Relaxed surfaces of Fe3Co2B3 (I-42m)

Miller indices refer to the conventional cell with roughly a = 5.3 Å, c = 9.8 Å. A slab's termination, or an adsorbate's site, needn't be the most stable one. Unless it was free, the lattice is the bulk crystal's, which may come from another functional.

A (310) slab (42 B, 28 Co and 42 Fe atoms, net moment 133.4 μB), relaxed in r2SCAN:
112
Lattice="9.7706 0 0 -4.7673 8.5287 0 0 0 25.138" pbc="T T F"
B -0.833 3.429 7.169
Fe 4.73 6.337 7.303
Fe 0.645 6.565 7.276
Fe 1.97 1.709 7.38
Fe 4.523 2.124 7.357
B 2.694 7.084 7.434
Co -1.968 7.831 7.405
Co 6.799 0.494 7.472
B 6.401 4.967 7.567
Fe 7.006 2.944 7.702
B 3.061 3.682 7.683
B -4.036 8.216 7.66
B 0.051 8.528 7.725
Co -1.37 5.284 7.845
Co -0.433 1.544 7.905
Fe 0.966 3.915 7.932
B 3.481 0.779 8.643
Fe 4.885 4.152 8.73
Co 2.687 5.458 8.668
Fe 4 7.944 8.857
Co -3.366 6.499 8.989
B 7.596 1.306 9.191
B 0.926 2.355 9.241
B 6.985 4.481 9.168
B 0.365 5.488 9.205
Fe 1.531 7.581 9.184
Fe -0.955 3.401 9.262
Fe 1.553 0.349 9.451
Fe 5.366 1.326 9.477
Co 3.009 2.738 9.51
Co -0.84 7.406 9.538
B 4.44 6.003 9.584
B 3.042 6.744 10.394
Fe -0.473 1.461 10.636
Co 6.844 2.873 10.571
Fe -1.437 5.358 10.606
Co 0.962 3.936 10.681
B 1.599 1.934 10.836
Fe 3.444 0.824 10.869
B 4.685 2.982 10.857
Fe 5.898 5.078 10.868
B -2.604 7.244 10.901
B 0.515 8.293 10.925
Co 7.333 0.188 11.137
Co 3.524 4.836 11.176
Fe 1.108 6.263 11.15
Fe 4.944 7.315 11.189
B -0.999 3.405 11.354
B 7.394 4.22 12.134
Co 1.469 0.315 12.227
Fe 2.926 2.779 12.245
Co 5.344 1.38 12.301
Fe -0.871 7.437 12.308
B 1.192 7.89 12.535
B 9.024 0.392 12.569
Fe 0.503 2.523 12.569
B 1.763 4.671 12.569
B 4.852 5.743 12.603
Fe 3.005 6.787 12.569
Fe 5.463 3.721 12.83
Co -2.857 6.191 12.837
Co 7.875 2.288 12.911
Fe -0.455 4.762 12.893
B 3.39 0.838 13.004
B 2.006 1.642 13.784
Fe 7.287 0.209 13.949
Fe 3.472 4.876 13.988
Co 1.049 6.288 13.962
Co 4.904 7.345 14.001
B 6.14 2.114 14.237
B 5.534 5.349 14.213
B -0.545 3.192 14.302
Fe 7.356 4.261 14.269
B -1.137 6.397 14.281
Fe 0.102 8.479 14.271
Fe 0.052 1.153 14.502
Fe 3.924 2.213 14.532
Co 1.513 3.613 14.457
Co -2.285 8.229 14.567
B 2.948 6.798 14.744
Co 5.42 3.733 15.6
Co -0.532 4.815 15.628
B 1.62 7.658 15.554
Fe 7.864 2.378 15.687
Fe -2.914 6.183 15.661
Fe 1.981 1.679 15.876
B 0.15 2.81 15.897
B 3.158 3.849 15.934
B -4.02 8.12 15.947
B 3.817 0.607 15.97
Fe 4.417 5.888 15.954
Co 5.861 1.086 16.149
Fe 3.529 8.22 16.282
Fe -0.213 7.143 16.408
B 7.299 4.271 16.495
Co 2 5.861 16.47
Co 0.106 1.228 17.233
Fe 1.492 3.606 17.206
Co 3.827 2.235 17.293
B 5.965 5.058 17.413
Fe -2.302 8.405 17.436
B 7.687 1.339 17.478
B 0.267 5.321 17.455
B 4.526 0.335 17.571
Co 6.342 2.956 17.733
B 3.416 6.661 17.704
Co 5.431 7.028 17.666
Fe -0.923 3.406 17.758
Fe -1.807 5.837 17.781
Fe 1.77 8.073 17.835
Fe 3.962 4.619 17.862
B 1.946 1.799 17.969

A (211) slab (30 B, 20 Co and 30 Fe atoms, net moment 94.9 μB), relaxed in r2SCAN with the first 30 atoms held:
80
Lattice="6.2167 0 0 -0.6379 9.7498 0 0 0 25.4544" pbc="T T F"
Fe 0.815 5.443 10.576
Fe 4.747 8.666 10.641
B 0.505 7.639 10.853
Co 2.326 3.135 11.009
B 1.977 1.044 11.103
B 0.213 3.482 11.154
Fe 2.47 9.021 11.433
B 5.344 4.795 11.705
B 3.624 7.264 11.769
Fe 3.262 5.166 11.86
B 5.074 0.654 12.012
Co 0.184 9.371 12.22
Co 4.754 2.842 12.288
Co 5.541 6.766 12.531
Fe 0.823 2.036 12.591
Fe 1.696 7.061 12.654
Fe 3.1 1.222 12.893
Fe 0.815 4.445 12.958
B 2.789 3.418 13.171
Co 3.973 8.664 13.326
B 3.624 6.572 13.42
B 1.86 9.011 13.472
Fe 4.755 4.8 13.75
B 1.413 0.574 14.022
B 5.909 3.043 14.086
Fe 5.546 0.945 14.177
B 0.505 6.182 14.329
Co 2.469 5.15 14.537
Co 0.184 8.371 14.606
Co 1.609 2.545 14.848
B 1.406 3.421 7.17
B -0.364 5.826 7.179
Fe 5.65 3.796 7.332
B 0.536 9.242 7.595
Fe 3.126 0.731 7.751
Co 0.84 1.573 7.844
Co 2.18 7.988 7.78
Co 1.525 5.417 7.871
Fe 3.968 5.768 8.012
Fe 3.089 3.169 8.267
Fe 4.811 9.646 8.298
B 5.044 2.043 8.411
Co -0.138 7.377 8.439
B 4.075 7.705 8.688
B -0.339 5.254 8.824
Fe 0.869 3.527 9.172
B 3.059 9.004 9.306
B 2.015 1.73 9.437
Fe 0.989 9.364 9.59
B 2.793 4.856 9.663
Co 4.745 3.814 9.92
Co 2.457 7.05 9.998
Co 3.891 1.193 10.116
Fe 4.755 6.284 10.24
Fe 0.031 1.528 10.348
Fe 2.473 7.557 14.911
Fe 3.982 2.857 15.049
Fe 4.755 6.749 15.211
Fe 3.133 0.262 15.276
B 4.466 8.954 15.524
Co 0.003 4.434 15.615
B 5.879 2.36 15.771
B 4.162 4.809 15.852
Fe 0.779 0.562 16.012
B 1.328 8.577 16.391
B 3.119 6.101 16.451
Fe 0.964 6.471 16.479
B 2.792 2.035 16.756
Co 4.78 0.923 16.931
Co 2.456 4.166 16.851
Co 3.254 8.033 17.096
Fe -0.546 8.426 17.345
Fe 0.809 2.485 17.42
Fe 4.721 3.368 17.417
Fe 4.976 5.871 17.545
B 0.544 4.597 17.636
Co 2.282 0.248 17.763
B 0.294 0.631 18.021
B 1.453 7.93 18.031
Fe 2.13 5.999 18.385
